Relaxed structures: Pnma Cr3C2(001) on Fm-3m CdF2(111)

5 cells of Cr3C2(001) on 6 of CdF2(111), with [120] along [10-1]; the film is strained by +2.0% and −2.7% in the plane and +0.6% along its normal. The learned potential PET-MAD placed the film on the substrate, for up to three pairs of terminations. DFT then relaxed up to 6 Å on each side of the interface, with the rest of the substrate held and the rest of the film rigid, and the same atoms of each slab alone.

The interface (40 C, 36 Cd, 60 Cr and 72 F atoms), relaxed in r2SCAN+rVV10:
208
Lattice="-7.6063 0 0 1.9016 -9.8809 0 0 0 43.2" pbc="T T F"
F -5.703 -9.877 7.186
F -1.9 -9.877 7.186
F -3.802 -6.583 7.186
F 0.002 -6.583 7.186
F -5.703 -3.29 7.186
F -1.9 -3.29 7.186
Cd -3.8 -8.781 7.965
Cd 0.004 -8.781 7.965
Cd -5.701 -5.487 7.965
Cd -1.898 -5.487 7.965
Cd -3.799 -2.193 7.965
Cd 0.004 -2.193 7.965
F -5.703 -7.684 8.761
F -1.899 -7.684 8.761
F -3.801 -4.39 8.761
F 0.002 -4.39 8.761
F -5.703 -1.096 8.761
F -1.899 -1.096 8.761
F -3.802 -8.782 10.304
F 0.001 -8.782 10.304
F -5.704 -5.488 10.304
F -1.901 -5.488 10.304
F -3.802 -2.195 10.304
F 0.001 -2.195 10.304
Cd -5.704 -7.685 11.067
Cd -1.901 -7.685 11.067
Cd -3.803 -4.391 11.067
Cd 0.001 -4.391 11.067
Cd -5.704 -1.098 11.067
Cd -1.901 -1.098 11.067
F -3.804 -6.588 11.849
F 0 -6.588 11.849
F -5.705 -3.294 11.849
F -1.902 -3.294 11.849
F -3.804 0 11.849
F 0 0 11.849
F -5.705 -7.685 13.388
F -1.902 -7.685 13.388
F -3.803 -4.391 13.388
F 0 -4.391 13.388
F -5.705 -1.098 13.388
F -1.902 -1.098 13.388
Cd -3.803 -6.587 14.165
Cd 0 -6.587 14.165
Cd -5.705 -3.294 14.165
Cd -1.902 -3.294 14.165
Cd -3.803 0 14.165
Cd 0 0 14.165
F -3.803 -8.783 14.941
F 0 -8.783 14.941
F -5.705 -5.489 14.941
F -1.902 -5.489 14.941
F -3.803 -2.196 14.941
F 0 -2.196 14.941
F -3.803 -6.587 16.494
F 0 -6.587 16.494
F -5.705 -3.294 16.494
F -1.902 -3.294 16.494
F -3.803 0 16.494
F 0 0 16.494
Cd -3.803 -8.783 17.27
Cd 0 -8.783 17.27
Cd -5.705 -5.489 17.27
Cd -1.902 -5.489 17.27
Cd -3.803 -2.196 17.27
Cd 0 -2.196 17.27
F -5.705 -7.685 18.046
F -1.902 -7.685 18.046
F -3.803 -4.391 18.046
F 0 -4.391 18.046
F -5.705 -1.098 18.046
F -1.902 -1.098 18.046
F 0.03 -8.767 19.614
F -3.823 -8.748 19.595
F -5.687 -5.539 19.605
F -1.972 -5.52 19.617
F -3.804 -2.204 19.581
F -0.005 -2.175 19.571
Cd 0.022 -4.377 20.34
Cd -5.716 -1.117 20.344
Cd -1.857 -1.079 20.309
Cd -1.954 -7.662 20.357
Cd -3.865 -4.411 20.377
Cd -5.702 -7.715 20.457
F -1.918 -3.32 21.044
F -3.792 -0.002 21.009
F -0.017 -6.553 21.106
F -5.734 -3.281 21.112
F -5.632 -9.879 21.247
F -3.886 -6.638 21.397
F -1.849 -1.132 22.582
F -1.848 -7.771 22.671
F -3.902 -4.319 22.682
F 0.012 -4.301 22.664
F -5.589 -1.147 22.683
F -5.928 -7.743 22.93
Cd -3.73 -0.086 23.228
Cd -0.204 -6.505 23.346
Cd -2.011 -3.311 23.277
Cd -5.683 -3.264 23.71
Cd -7.439 -0.131 23.703
Cd -4.028 -6.578 23.782
F -1.994 -5.332 24.273
F -3.324 -8.919 24.511
F 1.064 -5.55 24.842
F -2.819 -1.635 24.843
F -0.539 -8.961 24.881
F -0.536 -3.175 24.976
Cr 1.093 -9.429 26.241
Cr -2.805 -5.646 26.212
Cr -6.579 -1.665 26.233
Cr -4.672 -3.54 26.298
Cr -3.33 -8.166 26.382
Cr -0.829 -7.62 26.38
Cr -5.213 -6.059 26.371
Cr 0.602 -4.26 26.357
Cr -1.48 -2.112 26.417
Cr -3.268 -0.275 26.436
C 1.081 -7.551 26.712
C -2.812 -3.724 26.73
C -4.757 -9.656 26.802
C -0.946 -5.745 26.79
C -4.713 -1.675 26.774
C -1.961 -8.682 27.702
C -3.846 -6.704 27.697
C -0.047 -2.762 27.665
C -5.712 -4.72 27.76
C -1.949 -0.736 27.763
Cr -5.183 -8.126 28.004
Cr 0.499 -6.158 28.012
Cr -1.376 -4.199 27.961
Cr -3.272 -2.235 28.017
Cr -5.195 -0.233 27.999
Cr -1.964 -6.724 28.333
Cr -3.8 -4.754 28.31
Cr -5.743 -2.767 28.327
Cr -0.04 -0.818 28.309
Cr -0.027 -8.676 28.361
C -6.032 -7.032 29.542
C -0.316 -5.046 29.543
C -2.223 -3.088 29.524
C -4.121 -9.005 29.555
C -4.126 -1.104 29.552
Cr -2.098 -8.859 29.774
Cr -4.009 -6.877 29.786
Cr -5.898 -4.903 29.781
Cr -0.198 -2.938 29.771
Cr -2.101 -0.956 29.793
Cr 1.694 -8.878 30.333
Cr -0.214 -6.895 30.334
Cr -2.11 -4.92 30.325
Cr -4.014 -2.951 30.336
Cr -5.922 -0.975 30.328
C -0.336 -9.016 30.625
C -2.24 -7.039 30.614
C -4.133 -5.061 30.62
C -6.037 -3.088 30.614
C -0.336 -1.119 30.61
Cr -3.813 -8.686 31.762
Cr -5.715 -6.71 31.762
Cr -0.01 -4.734 31.762
Cr -1.912 -2.758 31.762
Cr -3.813 -0.782 31.762
Cr -1.41 -8.161 32.144
Cr -3.312 -6.185 32.144
Cr -5.214 -4.209 32.144
Cr -7.115 -2.233 32.144
Cr -1.41 -0.257 32.144
C -5.723 -8.657 32.356
C -0.018 -6.681 32.356
C -1.92 -4.704 32.356
C -3.822 -2.728 32.356
C -5.723 -0.752 32.356
C -0.837 -9.535 33.51
C -2.739 -7.559 33.51
C -4.641 -5.582 33.51
C -6.542 -3.606 33.51
C -0.837 -1.63 33.51
Cr 0.543 -8.071 33.735
Cr -1.358 -6.095 33.735
Cr -3.26 -4.119 33.735
Cr -5.161 -2.143 33.735
Cr -7.063 -0.166 33.735
Cr -2.776 -9.542 33.94
Cr -4.678 -7.566 33.94
Cr 1.027 -5.589 33.94
Cr -0.874 -3.613 33.94
Cr -2.776 -1.637 33.94
C 1.277 -9.282 35.317
C -0.625 -7.306 35.317
C -2.526 -5.33 35.317
C -4.428 -3.353 35.317
C -6.33 -1.377 35.317
Cr -0.697 -9.401 35.496
Cr -2.599 -7.425 35.496
Cr -4.5 -5.448 35.496
Cr -6.402 -3.472 35.496
Cr -0.697 -1.496 35.496
Cr -4.442 -9.283 35.873
Cr 1.263 -7.307 35.873
Cr -0.639 -5.331 35.873
Cr -2.54 -3.355 35.873
Cr -4.442 -1.379 35.873
C -2.529 -9.303 36.038
C -4.431 -7.326 36.038
C -6.332 -5.35 36.038
C -0.628 -3.374 36.038
C -2.529 -1.398 36.038

The strained slab of Pnma Cr3C2(001) alone (40 C and 60 Cr atoms), relaxed in r2SCAN+rVV10:
100
Lattice="-7.6063 0 0 1.9016 -9.8809 0 0 0 23.04" pbc="T T F"
Cr 0.933 -9.598 6.656
Cr -0.969 -7.621 6.656
Cr -2.871 -5.645 6.656
Cr -4.772 -3.669 6.656
Cr -6.674 -1.693 6.656
Cr -3.362 -8.12 6.831
Cr -5.263 -6.144 6.831
Cr 0.442 -4.167 6.831
Cr -1.46 -2.191 6.831
Cr -3.362 -0.215 6.831
C -4.771 -9.636 7.051
C 0.934 -7.66 7.051
C -0.967 -5.683 7.051
C -2.869 -3.707 7.051
C -4.771 -1.731 7.051
C -2.016 -8.702 8.096
C -3.917 -6.726 8.096
C -5.819 -4.749 8.096
C -0.114 -2.773 8.096
C -2.016 -0.797 8.096
Cr -5.278 -8.177 8.352
Cr 0.427 -6.201 8.352
Cr -1.475 -4.225 8.352
Cr -3.376 -2.249 8.352
Cr -5.278 -0.272 8.352
Cr -0.091 -8.711 8.68
Cr -1.993 -6.735 8.68
Cr -3.894 -4.759 8.681
Cr -5.796 -2.783 8.681
Cr -0.091 -0.806 8.68
C -4.216 -9.046 9.883
C -6.118 -7.07 9.883
C -0.413 -5.094 9.883
C -2.314 -3.118 9.883
C -4.216 -1.142 9.883
Cr -2.183 -8.89 10.147
Cr -4.084 -6.914 10.147
Cr -5.986 -4.938 10.147
Cr -0.281 -2.962 10.147
Cr -2.183 -0.985 10.147
Cr 1.611 -8.905 10.695
Cr -0.291 -6.928 10.695
Cr -2.192 -4.952 10.695
Cr -4.094 -2.976 10.695
Cr -5.995 -1 10.695
C -0.413 -9.046 10.971
C -2.314 -7.069 10.971
C -4.216 -5.093 10.971
C -6.117 -3.117 10.971
C -0.413 -1.141 10.971
Cr -3.896 -8.721 12.12
Cr -5.798 -6.744 12.12
Cr -0.093 -4.768 12.12
Cr -1.995 -2.792 12.12
Cr -3.896 -0.816 12.12
Cr -1.494 -8.195 12.501
Cr -3.395 -6.219 12.501
Cr -5.297 -4.243 12.501
Cr 0.408 -2.267 12.501
Cr -1.494 -0.291 12.501
C -5.806 -8.691 12.713
C -0.102 -6.715 12.713
C -2.003 -4.739 12.713
C -3.905 -2.762 12.713
C -5.806 -0.786 12.713
C -0.921 -9.569 13.867
C -2.822 -7.593 13.867
C -4.724 -5.617 13.867
C -6.625 -3.64 13.867
C -0.921 -1.664 13.867
Cr 0.46 -8.105 14.092
Cr -1.441 -6.129 14.092
Cr -3.343 -4.153 14.092
Cr -5.245 -2.177 14.092
Cr -7.146 -0.201 14.092
Cr -2.859 -9.576 14.297
Cr -4.761 -7.6 14.297
Cr 0.944 -5.624 14.297
Cr -0.958 -3.647 14.297
Cr -2.859 -1.671 14.297
C 1.194 -9.316 15.674
C -0.708 -7.34 15.674
C -2.61 -5.364 15.674
C -4.511 -3.388 15.674
C -6.413 -1.411 15.674
Cr -0.78 -9.435 15.853
Cr -2.682 -7.459 15.853
Cr -4.583 -5.483 15.853
Cr -6.485 -3.506 15.853
Cr -0.78 -1.53 15.853
Cr -4.525 -9.318 16.23
Cr 1.18 -7.341 16.23
Cr -0.722 -5.365 16.23
Cr -2.623 -3.389 16.23
Cr -4.525 -1.413 16.23
C -2.612 -9.337 16.395
C -4.514 -7.36 16.395
C -6.415 -5.384 16.395
C -0.711 -3.408 16.395
C -2.612 -1.432 16.395

The interface (40 C, 36 Cd, 60 Cr and 72 F atoms), relaxed in r2SCAN+rVV10:
208
Lattice="-7.6063 0 0 1.9016 -9.8809 0 0 0 43.2" pbc="T T F"
F -5.703 -9.877 7.146
F -1.9 -9.877 7.146
F -3.802 -6.583 7.146
F 0.002 -6.583 7.146
F -5.703 -3.29 7.146
F -1.9 -3.29 7.146
Cd -3.8 -8.781 7.924
Cd 0.004 -8.781 7.924
Cd -5.701 -5.487 7.924
Cd -1.898 -5.487 7.924
Cd -3.799 -2.193 7.924
Cd 0.004 -2.193 7.924
F -5.703 -7.684 8.72
F -1.899 -7.684 8.72
F -3.801 -4.39 8.72
F 0.002 -4.39 8.72
F -5.703 -1.096 8.72
F -1.899 -1.096 8.72
F -3.802 -8.782 10.263
F 0.001 -8.782 10.263
F -5.704 -5.488 10.263
F -1.901 -5.488 10.263
F -3.802 -2.195 10.263
F 0.001 -2.195 10.263
Cd -5.704 -7.685 11.026
Cd -1.901 -7.685 11.026
Cd -3.803 -4.391 11.026
Cd 0.001 -4.391 11.026
Cd -5.704 -1.098 11.026
Cd -1.901 -1.098 11.026
F -3.804 -6.588 11.809
F 0 -6.588 11.809
F -5.705 -3.294 11.809
F -1.902 -3.294 11.809
F -3.804 0 11.809
F 0 0 11.809
F -5.705 -7.685 13.348
F -1.902 -7.685 13.348
F -3.803 -4.391 13.348
F 0 -4.391 13.348
F -5.705 -1.098 13.348
F -1.902 -1.098 13.348
Cd -3.803 -6.587 14.124
Cd 0 -6.587 14.124
Cd -5.705 -3.294 14.124
Cd -1.902 -3.294 14.124
Cd -3.803 0 14.124
Cd 0 0 14.124
F -3.803 -8.783 14.9
F 0 -8.783 14.9
F -5.705 -5.489 14.9
F -1.902 -5.489 14.9
F -3.803 -2.196 14.9
F 0 -2.196 14.9
F -3.803 -6.587 16.453
F 0 -6.587 16.453
F -5.705 -3.294 16.453
F -1.902 -3.294 16.453
F -3.803 0 16.453
F 0 0 16.453
Cd -3.803 -8.783 17.229
Cd 0 -8.783 17.229
Cd -5.705 -5.489 17.229
Cd -1.902 -5.489 17.229
Cd -3.803 -2.196 17.229
Cd 0 -2.196 17.229
F -5.705 -7.685 18.005
F -1.902 -7.685 18.005
F -3.803 -4.391 18.005
F 0 -4.391 18.005
F -5.705 -1.098 18.005
F -1.902 -1.098 18.005
F 0.031 -2.185 19.486
F -3.79 -8.749 19.612
F 0.003 -8.735 19.564
F -5.692 -5.562 19.588
F -1.926 -5.586 19.551
F -3.847 -2.179 19.551
Cd -5.7 -1.115 20.239
Cd -0.051 -4.47 20.349
Cd -1.921 -1.155 20.288
Cd -5.732 -7.666 20.361
Cd -1.877 -7.684 20.391
Cd -3.788 -4.407 20.352
F -1.843 -3.315 20.853
F -5.83 -3.391 21.007
F -0.037 -0.058 20.973
F -1.799 -9.811 21.176
F -3.744 -6.597 21.292
F -0.067 -6.583 21.337
F -3.711 -3.75 22.494
F -5.583 -1.185 22.456
F -5.743 -7.923 22.656
F -1.926 -1.305 22.696
F -0.279 -4.272 22.878
F -1.904 -7.785 23.075
Cd -7.562 -0.167 23.171
Cd -5.741 -3.335 23.255
F -5.605 -5.503 23.429
Cd -3.951 -7 23.543
Cd -3.754 -0.13 23.471
Cd -0.035 -6.464 23.835
Cd -2.012 -3.259 23.817
F 0.363 -1.983 24.303
F -3.881 -9.416 24.435
F 0.27 -9.194 24.369
F -2.924 -5.279 24.47
F -4.043 -2.128 24.601
C -5.521 -5.728 26.243
C 0.167 -3.798 26.249
C -1.735 -1.807 26.222
C -1.727 -9.652 26.251
Cr 0.173 -9.721 26.304
C -3.603 -7.653 26.259
Cr -3.614 -5.712 26.321
Cr 0.175 -1.871 26.316
Cr -1.683 -7.675 26.355
Cr -5.526 -3.79 26.389
Cr -3.591 -9.548 26.642
Cr 0.223 -5.686 26.66
Cr -3.59 -1.704 26.659
Cr -5.461 -7.599 26.758
Cr -1.671 -3.691 26.758
C -5.559 -9.701 26.949
C 0.182 -7.74 26.974
C -1.739 -5.749 27.013
C -3.638 -3.787 26.987
C -5.576 -1.815 26.974
Cr -1.522 -9.501 28.267
Cr -3.407 -7.503 28.291
Cr -5.324 -5.504 28.311
Cr 0.4 -3.55 28.304
Cr -1.52 -1.569 28.277
Cr 0.875 -8.961 28.483
Cr -1.017 -6.983 28.495
Cr -2.929 -5.003 28.513
Cr -4.822 -3.014 28.503
Cr -6.718 -1.03 28.469
C -3.432 -9.46 28.749
C -5.331 -7.483 28.747
C 0.38 -5.51 28.762
C -1.523 -3.533 28.754
C -3.433 -1.564 28.751
C -0.457 -8.38 29.87
C -2.357 -6.402 29.878
C -4.264 -4.415 29.883
C -6.165 -2.436 29.871
C -0.46 -0.466 29.867
Cr -4.771 -8.883 30.09
Cr 0.943 -6.907 30.1
Cr -0.962 -4.928 30.101
Cr -2.862 -2.95 30.097
Cr -4.772 -0.973 30.091
Cr -2.365 -8.356 30.433
Cr -4.271 -6.376 30.442
Cr -6.176 -4.393 30.447
Cr -0.468 -2.416 30.436
Cr -2.37 -0.448 30.437
C -5.859 -8.033 31.625
C -0.154 -6.057 31.625
C -2.055 -4.081 31.625
C -3.957 -2.105 31.625
C -5.859 -0.129 31.625
Cr -0.28 -8.183 31.895
Cr -2.181 -6.206 31.895
Cr -4.083 -4.23 31.895
Cr -5.984 -2.254 31.895
Cr -0.28 -0.278 31.895
Cr -4.077 -8.168 32.432
Cr -5.978 -6.192 32.432
Cr -0.274 -4.216 32.432
Cr -2.175 -2.24 32.432
Cr -4.077 -0.263 32.432
C -2.055 -8.03 32.701
C -3.957 -6.054 32.701
C -5.858 -4.078 32.701
C -0.154 -2.102 32.701
C -2.055 -0.126 32.701
Cr 1.414 -8.382 33.888
Cr -0.488 -6.406 33.888
Cr -2.389 -4.43 33.888
Cr -4.291 -2.454 33.888
Cr -6.192 -0.478 33.888
Cr -1.004 -8.901 34.271
Cr -2.906 -6.925 34.271
Cr -4.808 -4.949 34.271
Cr -6.709 -2.973 34.271
Cr -1.004 -0.996 34.271
C -4.262 -8.384 34.478
C -6.163 -6.407 34.478
C -0.459 -4.431 34.478
C -2.36 -2.455 34.478
C -4.262 -0.479 34.478
C 0.391 -9.431 35.529
C -1.511 -7.455 35.529
C -3.413 -5.479 35.529
C -5.314 -3.502 35.529
C -7.216 -1.526 35.529
Cr -2.933 -8.978 35.772
Cr -4.835 -7.002 35.772
Cr 0.87 -5.025 35.772
Cr -1.032 -3.049 35.772
Cr -2.933 -1.073 35.772
Cr -5.308 -9.469 35.935
Cr 0.396 -7.492 35.935
Cr -1.505 -5.516 35.935
Cr -3.407 -3.54 35.935
Cr -5.308 -1.564 35.935

The strained slab of Pnma Cr3C2(001) alone (40 C and 60 Cr atoms), relaxed in r2SCAN+rVV10:
100
Lattice="-7.6063 0 0 1.9016 -9.8809 0 0 0 23.04" pbc="T T F"
C -1.688 -9.76 6.683
C -3.59 -7.784 6.683
C -5.491 -5.807 6.683
C 0.213 -3.831 6.683
C -1.688 -1.855 6.683
Cr 0.209 -9.794 6.834
Cr -1.693 -7.818 6.834
Cr -3.594 -5.842 6.834
Cr -5.496 -3.866 6.834
Cr 0.209 -1.89 6.834
Cr -3.53 -9.671 7.186
Cr -5.431 -7.694 7.186
Cr 0.273 -5.718 7.186
Cr -1.628 -3.742 7.186
Cr -3.53 -1.766 7.186
C -5.501 -9.779 7.397
C 0.203 -7.803 7.397
C -1.698 -5.826 7.397
C -3.6 -3.85 7.397
C -5.501 -1.874 7.397
Cr -1.482 -9.559 8.76
Cr -3.383 -7.583 8.76
Cr -5.285 -5.607 8.76
Cr 0.42 -3.631 8.76
Cr -1.482 -1.655 8.76
Cr 0.909 -9.039 8.951
Cr -0.992 -7.063 8.951
Cr -2.894 -5.087 8.951
Cr -4.795 -3.111 8.951
Cr -6.697 -1.135 8.951
C -3.405 -9.554 9.201
C -5.307 -7.578 9.201
C 0.398 -5.602 9.201
C -1.504 -3.625 9.201
C -3.405 -1.649 9.201
C -0.427 -8.454 10.328
C -2.328 -6.478 10.328
C -4.23 -4.502 10.328
C -6.131 -2.526 10.328
C -0.427 -0.55 10.328
Cr -4.735 -8.962 10.554
Cr 0.97 -6.986 10.554
Cr -0.932 -5.01 10.554
Cr -2.834 -3.034 10.554
Cr -4.735 -1.057 10.554
Cr -2.339 -8.432 10.91
Cr -4.24 -6.456 10.91
Cr -6.142 -4.48 10.91
Cr -0.437 -2.504 10.91
Cr -2.339 -0.528 10.91
C -5.822 -8.111 12.083
C -0.118 -6.135 12.083
C -2.019 -4.159 12.083
C -3.921 -2.183 12.083
C -5.822 -0.207 12.083
Cr -0.244 -8.261 12.353
Cr -2.145 -6.284 12.353
Cr -4.047 -4.308 12.353
Cr -5.948 -2.332 12.353
Cr -0.244 -0.356 12.353
Cr -4.041 -8.246 12.889
Cr -5.942 -6.27 12.889
Cr -0.237 -4.294 12.889
Cr -2.139 -2.317 12.889
Cr -4.041 -0.341 12.889
C -2.019 -8.108 13.159
C -3.92 -6.132 13.159
C -5.822 -4.156 13.159
C -0.117 -2.18 13.159
C -2.019 -0.203 13.159
Cr 1.45 -8.46 14.346
Cr -0.451 -6.484 14.346
Cr -2.353 -4.508 14.346
Cr -4.254 -2.532 14.346
Cr -6.156 -0.556 14.346
Cr -0.968 -8.979 14.728
Cr -2.87 -7.003 14.728
Cr -4.771 -5.027 14.728
Cr -6.673 -3.051 14.728
Cr -0.968 -1.074 14.728
C -4.226 -8.462 14.936
C -6.127 -6.485 14.936
C -0.422 -4.509 14.936
C -2.324 -2.533 14.936
C -4.226 -0.557 14.936
C 0.427 -9.509 15.987
C -1.475 -7.533 15.987
C -3.376 -5.556 15.987
C -5.278 -3.58 15.987
C -7.18 -1.604 15.987
Cr -2.897 -9.056 16.23
Cr -4.798 -7.08 16.23
Cr 0.906 -5.103 16.23
Cr -0.995 -3.127 16.23
Cr -2.897 -1.151 16.23
Cr -5.272 -9.546 16.393
Cr 0.433 -7.57 16.393
Cr -1.469 -5.594 16.393
Cr -3.371 -3.618 16.393
Cr -5.272 -1.642 16.393
